Relaxed structures from a DFT study of these cases:
- an O vacancy near the interface of amorphous Al2O3 on amorphous InGa3Zn2O8
- an O vacancy with added N near the interface of amorphous Al2O3 on amorphous InGa3Zn2O8

They can include metastable forms and reference structures, such as a clean host or a free molecule. Learned potentials proposed many of the starting structures, and made any amorphous part.

A periodic cell (Al52Ga30In10NO157Zn20, charge -1), relaxed in HSE06:
270
Lattice="11 0 0 0 11 0 0 0 25.3497" pbc="T T T"
Ga 8.363 3.94 0.215
O 7.855 9.353 0.226
O 0.269 9.896 0.269
In 2.52 3.894 0.391
Zn 7.522 0.296 0.689
Zn 3.574 0.688 0.664
O 5.613 7.189 0.724
Ga 5.532 5.237 0.939
Ga 9.574 9.078 0.924
Ga 3.424 7.33 0.976
O 3.675 5.463 1.109
O 8.938 5.492 1.147
O 5.77 3.179 1.188
In 10.968 6.185 1.238
O 1.5 7.713 1.174
O 8.977 2.861 1.588
O 0.328 0.986 1.726
O 2.954 2.309 1.672
Zn 10.928 2.875 1.651
O 3.272 10.128 1.737
Zn 1.428 9.703 1.88
O 8.977 10.537 2.137
O 6.281 0.351 2.192
O 9.876 7.799 2.332
O 0.724 4.48 2.35
Ga 6.05 2.098 2.606
O 3.922 7.82 2.739
O 5.984 5.509 2.774
Zn 8.303 6.414 2.776
Ga 10.282 0.382 3.137
O 7.247 8.002 3.1
Zn 8.696 3.672 3.274
Ga 5.608 7.291 3.291
Ga 3.845 9.882 3.446
Ga 2.831 2.027 3.458
In 7.29 10.009 3.474
O 0.381 9.848 3.597
O 7.293 2.444 3.922
O 4.66 2.541 3.854
Zn 4.783 4.577 3.912
O 0.954 6.734 3.889
Ga 10.721 8.087 3.963
O 2.871 0.363 4.132
Ga 1.264 4.821 4.082
O 10.015 1.845 4.278
O 8.693 5.237 4.304
Zn 2.812 7.135 4.29
O 5.417 9.748 4.372
O 1.767 2.96 4.582
O 3.106 5.21 4.651
O 8.65 10.674 4.933
O 2.958 8.919 5.002
O 5.128 7.211 5.123
Zn 1.611 10.349 5.132
Ga 8.313 1.517 5.2
Ga 5.485 2.448 5.562
O 5.917 4.252 5.615
O 10.05 8.031 5.638
O 0.534 4.707 5.827
Zn 10.705 2.916 5.891
Ga 4.611 8.842 5.951
O 6.644 1.132 6.078
In 7.819 4.973 6.216
Zn 4.818 5.862 6.407
O 8.755 2.852 6.488
In 2.444 3.859 6.531
Zn 10.778 6.356 6.609
O 4.06 2.443 6.742
In 9.155 9.589 6.708
O 0.643 10.295 6.74
O 4.547 10.433 6.969
O 7.133 9.184 7.221
Ga 6.314 10.81 7.369
O 0.973 2.488 7.468
O 9.209 5.722 7.459
O 1.35 7.081 7.516
O 6.327 6.016 7.636
O 3.637 5.094 7.717
Zn 1.494 0.615 7.847
O 4.246 8.045 7.759
Ga 0.906 8.773 7.852
O 8.941 0.278 8.063
Ga 4.474 1.93 8.454
In 8.079 2.208 8.49
O 10.146 8.879 8.492
O 6.159 1.173 8.668
Zn 2.923 6.702 8.713
Ga 3.892 9.784 8.658
In 6.209 7.823 8.764
O 3.195 0.732 8.893
Ga 5.487 4.835 8.946
O 7.159 3.997 9.037
O 2.091 9.508 9.006
Zn 8.837 5.131 9.242
Ga 0.41 2.761 9.262
O 9.678 3.222 9.513
O 4.514 3.315 9.646
O 5.528 9.707 9.58
O 0.336 0.875 9.707
O 1.66 3.989 9.828
Ga 9.664 10.947 9.777
O 7.821 7.289 9.942
Ga 9.528 7.923 9.932
O 4.881 6.294 9.95
O 10.159 6.263 10.305
Zn 2.078 0.114 10.467
O 8.268 1.012 10.524
Zn 6.31 0.253 10.569
O 2.218 6.946 10.677
Ga 3.119 3.362 10.844
O 9.807 9.487 10.992
In 0.807 5.447 11.172
O 2.435 1.811 11.548
O 3.101 9.852 11.459
In 9.146 2.588 11.671
Zn 7.826 6.317 11.726
Ga 4.411 6.366 11.76
Ga 2.265 8.338 11.947
O 5.359 1.089 11.988
O 10.985 3.57 11.954
O 8.278 4.495 12.118
O 3.547 4.676 12.063
O 6.069 6.91 12.369
Zn 3.861 0.13 12.781
O 10.325 1.119 12.84
Ga 9.861 9.092 12.843
Ga 1.117 1.563 12.862
O 8.511 7.83 12.937
O 3.512 7.457 13.024
O 0.655 8.336 12.988
O 0.643 5.656 13.275
Ga 6.14 1.927 13.439
Ga 6.736 8.208 13.525
O 2.009 0.102 13.556
O 8.045 2.166 13.577
O 6.025 3.784 13.561
Al 0.046 4.071 13.667
O 6.546 9.98 13.725
Zn 4.14 4.128 13.809
Al 7.832 4.118 13.793
O 1.272 2.891 14.089
Al 0.73 7.065 14.268
O 9.723 10.033 14.41
Ga 9.416 0.972 14.571
O 9.556 4.077 14.596
O 7.518 5.621 14.784
Al 3.757 7.497 14.866
N 5.331 1.317 14.987
O 4.21 5.707 15.05
O 5.786 7.594 15.088
O 3.374 9.31 15.09
Al 2.022 10.497 15.183
Al 6.403 10.868 15.233
O 2.095 6.79 15.284
O 10.348 7.288 15.3
O 3.263 3.459 15.536
Al 5.894 5.769 15.617
Al 8.799 6.484 15.722
O 8.046 0.369 15.856
O 10.533 1.923 15.882
Al 1.46 2.547 15.861
Al 2.567 5.137 15.908
Al 9.967 9 15.901
O 0.685 9.658 16.047
O 2.258 0.98 16.082
Al 4.779 2.642 16.139
O 8.308 8.205 16.091
O 0.854 4.298 16.168
Al 9.864 3.582 16.393
O 5.843 4.107 16.455
O 5.78 9.792 16.492
Al 6.626 8.217 16.712
Al 4.109 9.394 16.72
O 8.155 2.871 16.941
O 9.027 5.187 16.937
O 4.077 7.677 16.994
O 6.721 6.372 17.171
Al 7.355 4.403 17.347
Al 8.022 1.2 17.424
O 2.689 5.336 17.647
O 2.937 10.213 17.633
O 4.348 1.98 17.695
O 1.595 2.543 17.834
Al 1.18 9.627 17.78
Al 2.74 1.045 17.929
O 10.265 9.114 18.134
O 10.356 3.47 18.231
Al 1.225 4.361 18.22
Al 2.939 7.006 18.154
O 1.472 7.969 18.25
O 6.604 0.625 18.322
O 6.909 8.54 18.449
O 9.421 0.812 18.461
O 0.953 0.203 18.609
Al 10.985 1.815 18.557
O 0.176 5.75 18.588
Al 7.314 6.836 18.909
Al 9.53 5.064 18.951
Al 10.813 7.448 18.958
O 7.567 4.777 19.073
O 9.054 6.868 19.094
Al 5.204 1.562 19.207
Al 9.533 10.258 19.339
Al 6.457 10.076 19.355
O 3.47 0.927 19.685
O 4.812 9.363 19.661
O 3.546 6.828 19.784
O 1.931 4.267 20.036
O 6.029 2.921 20.134
O 6.042 6.451 20.092
O 8.033 10.064 20.215
O 0.527 1.89 20.277
Al 1.054 0.148 20.483
Al 6.223 4.709 20.507
O 5.805 0.475 20.621
Al 4.988 7.838 20.639
O 2.173 9.738 20.599
O 9.844 4.71 20.682
O 0.253 7.502 20.68
Al 3.848 10.465 20.676
Al 3.003 5.493 20.779
O 10.499 10.335 20.783
Al 1.381 3.056 21.21
O 4.432 4.61 21.379
Al 6.643 1.833 21.467
Al 0.12 5.827 21.516
Al 1.803 8.142 21.524
O 6.317 8.576 21.644
O 1.879 6.252 21.907
O 3.667 8.211 21.887
Al 7.68 9.564 21.878
O 8.318 2.347 21.978
O 7.253 4.88 22.029
Al 8.939 4.217 22.142
O 2.75 2.452 22.237
O 1.083 0.381 22.283
O 0.496 3.99 22.384
O 3.991 10.936 22.481
Al 4.2 3.388 22.639
Al 10.698 10.168 22.587
O 9.167 9.054 22.716
O 5.692 2.454 22.838
O 9.872 6.037 22.772
O 7.184 0.087 22.852
Al 2.553 0.829 23.029
O 0.882 8.814 23.036
Al 6.64 5.774 23.435
Al 8.503 1.345 23.453
O 5.072 6.403 23.455
Al 9.322 7.474 23.541
Al 4.285 7.925 23.478
Al 5.454 10.807 23.511
O 10.01 0.473 23.871
O 9.311 3.784 23.937
O 7.651 7.109 24.033
Al 0.077 3.978 24.053
O 5.446 9.154 24.156
O 4.094 3.48 24.402
O 2.953 8.03 24.634
O 2.141 0.569 24.687
Al 5.754 2.588 24.755
O 6.688 4.589 24.826
Al 1.116 8.39 24.774
O 5.162 0.861 24.896
O 7.57 1.902 24.859
O 0.96 5.15 25.013
O 10.328 7.705 24.991
O 0.546 2.6 25.058
Al 6.642 8.188 25.051
Al 0.426 0.755 25.206

A periodic cell (Al52Ga30In10NO157Zn20, charge +2, net moment 1 μB), relaxed in HSE06:
270
Lattice="11 0 0 0 11 0 0 0 25.3497" pbc="T T T"
Ga 8.381 3.937 0.217
O 7.89 9.382 0.201
O 0.29 9.91 0.278
In 2.543 3.901 0.412
O 5.605 7.195 0.626
Zn 7.554 0.323 0.693
Zn 3.615 0.68 0.667
Ga 5.556 5.248 0.933
Ga 9.598 9.096 0.92
Ga 3.459 7.336 0.971
O 3.701 5.469 1.117
O 8.963 5.495 1.124
O 5.819 3.203 1.191
In 10.994 6.198 1.225
O 1.533 7.723 1.171
O 8.994 2.864 1.6
O 0.361 1.003 1.742
O 2.99 2.299 1.661
Zn 10.937 2.887 1.658
O 3.289 10.128 1.743
Zn 1.448 9.69 1.891
O 8.985 10.55 2.135
O 6.286 0.36 2.179
O 0.766 4.487 2.318
O 9.879 7.803 2.311
Ga 6.046 2.102 2.602
Zn 8.307 6.42 2.74
O 3.953 7.816 2.734
O 6 5.528 2.764
Ga 10.296 0.389 3.121
O 7.248 8.011 3.053
Zn 8.666 3.688 3.264
Ga 5.626 7.295 3.325
Ga 2.819 2.006 3.439
In 7.285 10.01 3.449
Ga 3.854 9.892 3.451
O 0.365 9.837 3.587
O 4.644 2.548 3.831
O 7.272 2.457 3.936
Zn 4.762 4.585 3.862
O 0.924 6.727 3.882
Ga 10.693 8.084 3.955
O 2.861 0.355 4.15
Ga 1.254 4.821 4.059
Zn 2.784 7.133 4.224
O 9.996 1.817 4.287
O 8.687 5.252 4.294
O 5.42 9.746 4.383
O 1.754 2.954 4.553
O 3.096 5.218 4.644
O 2.946 8.896 4.983
O 8.586 10.664 4.959
O 5.169 7.2 5.141
Zn 1.588 10.308 5.106
Ga 8.294 1.513 5.196
Ga 5.462 2.461 5.53
O 5.875 4.264 5.601
O 10.024 8.018 5.64
Zn 10.676 2.905 5.838
O 0.505 4.684 5.799
Ga 4.59 8.811 5.93
O 6.623 1.17 6.102
In 7.778 4.972 6.172
Zn 4.762 5.848 6.391
O 8.731 2.854 6.495
In 2.423 3.836 6.473
Zn 10.71 6.307 6.553
O 4.022 2.408 6.702
In 9.088 9.559 6.694
O 0.567 10.26 6.704
O 4.506 10.401 6.96
O 7.073 9.157 7.232
Ga 6.277 10.795 7.292
O 0.93 2.456 7.431
O 9.139 5.729 7.462
O 1.242 7.02 7.527
Zn 1.499 0.598 7.693
O 3.589 5.048 7.711
O 6.269 5.973 7.656
O 4.182 7.988 7.726
Ga 0.803 8.723 7.796
O 8.844 0.25 8.069
Ga 4.407 1.852 8.398
In 8.005 2.18 8.458
O 10.063 8.868 8.537
Ga 3.824 9.715 8.611
O 6.091 1.098 8.668
Zn 2.816 6.647 8.683
In 6.131 7.791 8.736
O 3.099 0.684 8.849
Ga 5.389 4.786 8.898
O 2.024 9.434 8.918
O 7.071 3.939 9.06
Ga 0.321 2.693 9.183
Zn 8.714 5.066 9.183
O 4.449 3.238 9.598
O 9.612 3.184 9.56
O 5.385 9.605 9.636
O 0.21 0.847 9.714
Ga 9.575 10.87 9.759
O 1.52 3.916 9.88
O 4.735 6.223 9.94
Ga 9.404 7.885 9.946
O 7.678 7.338 10.016
Zn 1.85 10.965 10.299
Zn 6.283 0.145 10.456
O 9.858 6.175 10.494
O 8.206 0.927 10.582
O 1.923 6.843 10.633
Ga 3.048 3.314 10.753
O 9.742 9.437 11.035
In 0.589 5.342 11.21
O 2.822 9.751 11.369
O 2.472 1.722 11.495
In 9.136 2.514 11.673
Ga 4.423 6.248 11.743
Zn 7.885 6.168 11.713
Ga 2.078 8.204 11.867
O 5.404 0.724 12.092
O 10.935 3.513 12.144
O 3.615 4.532 12.054
O 8.045 4.274 12.21
Zn 3.636 0.117 12.431
O 6.073 6.755 12.382
Ga 1.125 1.572 12.788
O 10.378 1.041 12.884
O 3.47 7.42 12.87
Ga 9.815 9.083 12.88
O 8.471 7.791 12.999
O 0.562 8.324 13.067
O 0.577 5.667 13.346
Ga 6.484 0.905 13.524
Ga 6.708 8.094 13.455
O 2.028 0.126 13.55
O 8.061 1.908 13.637
Zn 3.469 3.906 13.792
Al 7.862 3.904 13.91
Al 0.142 4.066 13.897
O 6.805 10.028 13.859
O 1.541 2.895 14.004
O 5.983 3.406 14.164
Al 0.595 7.074 14.358
O 9.617 9.995 14.515
Ga 9.573 0.978 14.623
O 9.525 3.872 14.614
Al 3.718 7.493 14.645
N 5.614 2.236 14.732
O 7.479 5.507 14.782
O 4.125 5.698 14.959
O 5.713 7.577 15
O 3.442 9.284 15.06
Al 2.103 10.521 15.159
O 2.072 6.917 15.278
Al 5.836 5.742 15.517
O 10.223 7.316 15.455
Al 7.393 9.98 15.522
O 3.213 3.541 15.688
O 0.806 4.361 15.829
O 10.679 1.947 15.891
Al 1.528 2.569 15.863
Al 2.483 5.263 15.909
Al 8.585 6.566 15.874
O 8.236 0.407 16.011
O 2.392 1.023 16.047
O 0.768 9.7 16.021
O 8.138 8.443 16.078
Al 10.072 9.033 16.061
Al 4.739 2.933 16.321
Al 9.876 3.593 16.414
O 5.895 9.784 16.454
O 5.774 4.302 16.668
Al 4.204 9.453 16.651
O 9.067 5.187 16.926
O 8.118 2.895 16.963
Al 6.293 8.094 16.972
O 6.928 6.42 17.06
O 4.381 7.76 17.189
Al 7.396 4.468 17.392
Al 8.034 1.246 17.561
O 2.694 5.415 17.632
O 3.019 10.239 17.563
O 4.458 1.934 17.669
O 1.676 2.646 17.79
Al 1.288 9.674 17.757
Al 2.812 1.06 17.927
O 10.315 9.161 18.04
O 10.42 3.498 18.198
Al 3.064 7.067 18.206
O 1.57 8.01 18.215
O 6.65 0.574 18.393
Al 1.365 4.392 18.413
O 9.504 0.877 18.487
Al 0.056 1.855 18.545
O 1.051 0.263 18.553
O 0.265 5.757 18.556
O 6.924 8.486 18.571
Al 9.617 5.089 18.946
Al 10.932 7.454 18.953
O 7.643 4.865 19.096
Al 7.435 6.84 19.063
O 9.172 6.914 19.055
Al 5.283 1.524 19.24
Al 9.612 10.308 19.33
O 4.781 9.376 19.627
Al 6.488 10.004 19.564
O 3.523 0.947 19.664
O 3.602 6.814 19.828
O 6.12 2.909 20.125
O 2.018 4.293 20.11
O 6.082 6.445 20.138
O 0.624 1.936 20.239
O 8.146 10.158 20.224
Al 1.133 0.189 20.472
Al 6.245 4.694 20.567
Al 5.022 7.864 20.638
O 2.215 9.765 20.573
O 5.825 0.467 20.673
O 9.927 4.743 20.666
O 0.353 7.503 20.663
O 10.604 10.338 20.744
Al 3.887 10.479 20.697
Al 3.082 5.525 20.888
Al 1.43 3.056 21.271
O 4.494 4.579 21.393
O 6.421 8.75 21.407
Al 6.72 1.821 21.501
Al 0.186 5.849 21.56
Al 1.859 8.189 21.55
O 3.725 8.278 21.883
Al 7.788 9.654 21.894
O 8.393 2.379 21.961
O 7.316 4.89 22.032
O 1.938 6.291 21.971
Al 9.007 4.243 22.139
O 1.132 0.443 22.258
O 2.797 2.468 22.268
O 0.525 4.016 22.397
O 4.021 10.964 22.487
Al 10.764 10.215 22.585
Al 4.255 3.38 22.673
O 9.245 9.085 22.707
O 7.25 0.156 22.839
O 5.747 2.456 22.847
O 9.894 6.056 22.759
O 0.944 8.865 23.033
Al 2.592 0.843 23.055
O 5.131 6.45 23.294
Al 6.683 5.79 23.431
Al 8.593 1.436 23.475
Al 9.362 7.499 23.54
Al 4.316 7.945 23.485
Al 5.502 10.856 23.498
O 10.073 0.509 23.862
O 9.352 3.764 23.934
O 7.682 7.15 23.991
Al 0.115 3.977 24.077
O 5.526 9.172 24.062
O 4.14 3.496 24.422
O 2.989 8.046 24.63
O 2.171 0.553 24.697
Al 5.794 2.605 24.773
O 6.713 4.615 24.814
Al 1.152 8.413 24.78
O 5.207 0.874 24.901
O 7.613 1.94 24.868
O 0.995 5.166 25.004
O 10.371 7.721 24.976
Al 6.681 8.22 25.03
O 0.594 2.605 25.07
Al 0.469 0.764 25.231

A periodic cell (Al52Ga30In10NO157Zn20, charge +3), relaxed in HSE06:
270
Lattice="11 0 0 0 11 0 0 0 25.3497" pbc="T T T"
O 7.895 9.383 0.201
Ga 8.359 3.929 0.262
O 0.3 9.917 0.289
In 2.552 3.898 0.419
Zn 7.504 0.308 0.64
O 5.606 7.184 0.602
Zn 3.639 0.682 0.676
Ga 5.561 5.247 0.932
Ga 9.603 9.108 0.928
Ga 3.461 7.33 0.976
O 3.707 5.465 1.124
O 8.97 5.499 1.102
O 5.848 3.213 1.193
In 0.002 6.206 1.232
O 1.54 7.726 1.183
O 9.024 2.87 1.621
O 3.015 2.301 1.668
Zn 10.962 2.897 1.677
O 3.3 10.132 1.748
O 0.388 1.015 1.754
Zn 1.463 9.683 1.898
O 8.993 10.553 2.137
O 6.29 0.364 2.178
O 0.785 4.499 2.324
O 9.881 7.801 2.313
Ga 6.053 2.105 2.606
Zn 8.31 6.423 2.725
O 3.968 7.815 2.728
O 6.014 5.528 2.759
O 7.252 8.02 3.024
Ga 10.303 0.397 3.112
Zn 8.684 3.687 3.285
Ga 5.639 7.294 3.316
Ga 2.826 2.012 3.442
Ga 3.877 9.907 3.45
In 7.299 10.015 3.437
O 0.363 9.837 3.578
O 4.651 2.553 3.837
O 7.278 2.464 3.936
Zn 4.769 4.592 3.858
O 0.919 6.731 3.895
Ga 10.687 8.087 3.96
Ga 1.26 4.829 4.068
O 2.881 0.365 4.16
Zn 2.784 7.137 4.203
O 10.001 1.819 4.284
O 8.694 5.269 4.289
O 5.438 9.763 4.39
O 1.76 2.957 4.562
O 3.104 5.226 4.65
O 2.958 8.896 4.96
O 8.572 10.674 4.978
O 5.2 7.203 5.131
Zn 1.592 10.296 5.068
Ga 8.294 1.522 5.187
Ga 5.444 2.47 5.542
O 5.869 4.266 5.604
O 10.042 8.049 5.656
Zn 10.687 2.9 5.832
O 0.509 4.682 5.808
Ga 4.598 8.809 5.911
O 6.629 1.207 6.134
In 7.772 4.994 6.157
Zn 4.757 5.861 6.379
O 8.74 2.864 6.482
In 2.421 3.848 6.48
Zn 10.711 6.313 6.55
O 4.006 2.396 6.723
In 9.079 9.579 6.711
O 0.616 10.302 6.692
O 4.481 10.407 6.949
O 7.065 9.175 7.225
Ga 6.25 10.801 7.271
O 0.922 2.436 7.438
Zn 1.655 0.639 7.549
O 9.137 5.737 7.454
O 1.254 7.035 7.493
O 6.279 5.97 7.639
O 3.602 5.044 7.712
O 4.189 7.976 7.68
Ga 0.817 8.742 7.748
O 8.841 0.262 8.129
Ga 4.412 1.858 8.427
In 7.979 2.191 8.403
O 10.092 8.887 8.517
Ga 3.824 9.686 8.59
O 6.086 1.083 8.678
Zn 2.814 6.66 8.653
In 6.142 7.781 8.708
O 3.092 0.691 8.859
Ga 5.376 4.789 8.878
O 2.036 9.409 8.902
O 7.057 3.936 9.06
Ga 0.295 2.648 9.187
Zn 8.729 5.046 9.165
O 4.447 3.245 9.623
O 9.58 3.161 9.555
O 5.366 9.557 9.617
Ga 9.54 10.887 9.825
O 0.143 0.887 9.898
O 1.489 3.897 9.854
O 4.737 6.248 9.896
Ga 9.454 7.888 9.91
O 7.71 7.397 9.993
Zn 1.786 10.937 10.233
Zn 6.271 0.079 10.422
O 9.891 6.176 10.448
O 1.924 6.843 10.611
O 8.166 0.881 10.698
Ga 3.02 3.323 10.747
O 9.761 9.422 11.055
In 0.604 5.325 11.178
O 2.736 9.773 11.364
O 2.438 1.751 11.526
Zn 7.869 6.245 11.64
In 9.079 2.532 11.653
Ga 4.372 6.291 11.685
Ga 2.04 8.209 11.838
O 3.503 4.62 12.002
O 5.363 0.521 12.058
O 10.959 3.444 12.152
O 8.167 4.394 12.153
O 6.045 6.787 12.31
Zn 3.527 0.151 12.401
Ga 1.023 1.626 12.763
O 3.445 7.453 12.842
Ga 9.807 9.048 12.898
O 8.459 7.779 13.024
O 10.223 1.142 13.069
O 0.544 8.296 13.061
O 0.605 5.638 13.326
Ga 6.498 0.822 13.403
Ga 6.68 8.114 13.393
O 1.896 0.154 13.556
O 7.63 2.243 13.585
O 4.601 2.465 13.71
Zn 3.253 4.023 13.766
Al 8.034 4.009 13.837
O 6.91 10.028 13.84
Al 0.168 4.055 13.902
O 1.53 2.889 14.048
Al 0.61 7.049 14.339
N 5.17 1.93 14.64
O 9.585 3.828 14.637
Al 3.722 7.516 14.602
O 9.666 9.93 14.588
O 7.472 5.494 14.674
Ga 9.767 0.853 14.839
O 4.125 5.695 14.912
O 5.681 7.601 14.913
O 3.456 9.316 15.042
Al 2.117 10.551 15.158
O 2.083 6.934 15.271
Al 5.841 5.795 15.445
O 10.244 7.282 15.443
Al 7.46 9.961 15.518
O 3.173 3.604 15.76
Al 8.575 6.576 15.828
Al 1.57 2.597 15.916
O 0.794 4.385 15.862
O 8.251 0.454 15.972
O 2.47 1.054 16.045
O 10.755 1.935 16.03
Al 2.473 5.303 15.955
O 8.164 8.416 16.111
Al 10.138 8.964 16.119
O 0.802 9.722 16.056
Al 4.671 2.948 16.348
O 5.875 4.192 16.392
O 5.951 9.757 16.44
Al 9.917 3.623 16.453
Al 4.244 9.461 16.626
O 9.061 5.214 16.889
O 6.86 6.374 16.921
O 8.173 2.909 17.009
Al 6.317 8.074 17.011
O 4.406 7.77 17.184
Al 7.402 4.485 17.34
Al 8.049 1.257 17.578
O 3.075 10.255 17.562
O 4.492 1.976 17.714
O 2.715 5.449 17.669
O 1.709 2.661 17.823
Al 1.355 9.686 17.782
Al 2.848 1.069 17.961
O 10.336 9.139 18.056
O 10.449 3.526 18.226
Al 3.105 7.096 18.243
O 1.606 8.026 18.248
O 6.669 0.558 18.384
Al 1.371 4.413 18.442
O 9.531 0.861 18.471
Al 0.078 1.859 18.532
O 0.268 5.785 18.533
O 1.089 0.271 18.553
O 6.939 8.424 18.605
Al 9.628 5.109 18.949
Al 10.958 7.467 18.986
O 7.627 4.904 19.053
O 9.192 6.922 19.116
Al 7.47 6.842 19.23
Al 5.327 1.516 19.27
Al 9.628 10.307 19.34
O 4.783 9.343 19.637
Al 6.495 9.961 19.607
O 3.545 0.95 19.678
O 3.624 6.808 19.863
O 2.006 4.314 20.138
O 0.63 1.936 20.235
O 6.173 2.872 20.168
O 6.082 6.413 20.217
O 8.162 10.164 20.228
Al 1.148 0.192 20.481
Al 6.234 4.647 20.613
O 2.231 9.77 20.581
O 5.82 0.429 20.665
O 9.94 4.768 20.663
O 0.374 7.495 20.694
Al 5.027 7.849 20.68
O 10.623 10.333 20.749
Al 3.912 10.478 20.705
Al 3.092 5.523 20.923
Al 1.432 3.048 21.278
O 4.493 4.546 21.398
O 6.469 8.739 21.369
Al 6.768 1.729 21.577
Al 0.207 5.843 21.591
Al 1.873 8.203 21.578
O 3.734 8.295 21.908
Al 7.797 9.689 21.917
O 8.436 2.396 21.954
O 7.341 4.887 22.044
O 1.954 6.292 22.011
Al 9.027 4.248 22.118
O 1.135 0.456 22.262
O 2.796 2.469 22.28
O 0.513 4.006 22.401
O 4.027 10.972 22.496
Al 10.768 10.238 22.603
Al 4.264 3.357 22.685
O 9.255 9.103 22.727
O 7.193 0.172 22.796
O 9.899 6.013 22.805
O 5.763 2.457 22.862
O 0.95 8.884 23.047
Al 2.598 0.841 23.063
O 5.139 6.449 23.258
Al 6.692 5.797 23.43
Al 9.373 7.5 23.548
Al 4.321 7.938 23.506
Al 5.509 10.853 23.504
Al 8.798 1.731 23.571
O 10.118 0.572 23.896
O 9.375 3.626 23.939
O 7.689 7.157 23.982
Al 0.142 3.98 24.089
O 5.536 9.165 24.06
O 4.151 3.487 24.433
O 2.991 8.041 24.639
O 2.195 0.55 24.707
Al 5.807 2.603 24.774
O 6.729 4.624 24.811
Al 1.157 8.421 24.791
O 5.244 0.863 24.924
O 7.626 1.971 24.886
O 1 5.181 25.006
O 10.381 7.728 24.981
Al 6.692 8.22 25.031
O 0.643 2.621 25.088
Al 0.502 0.77 25.253
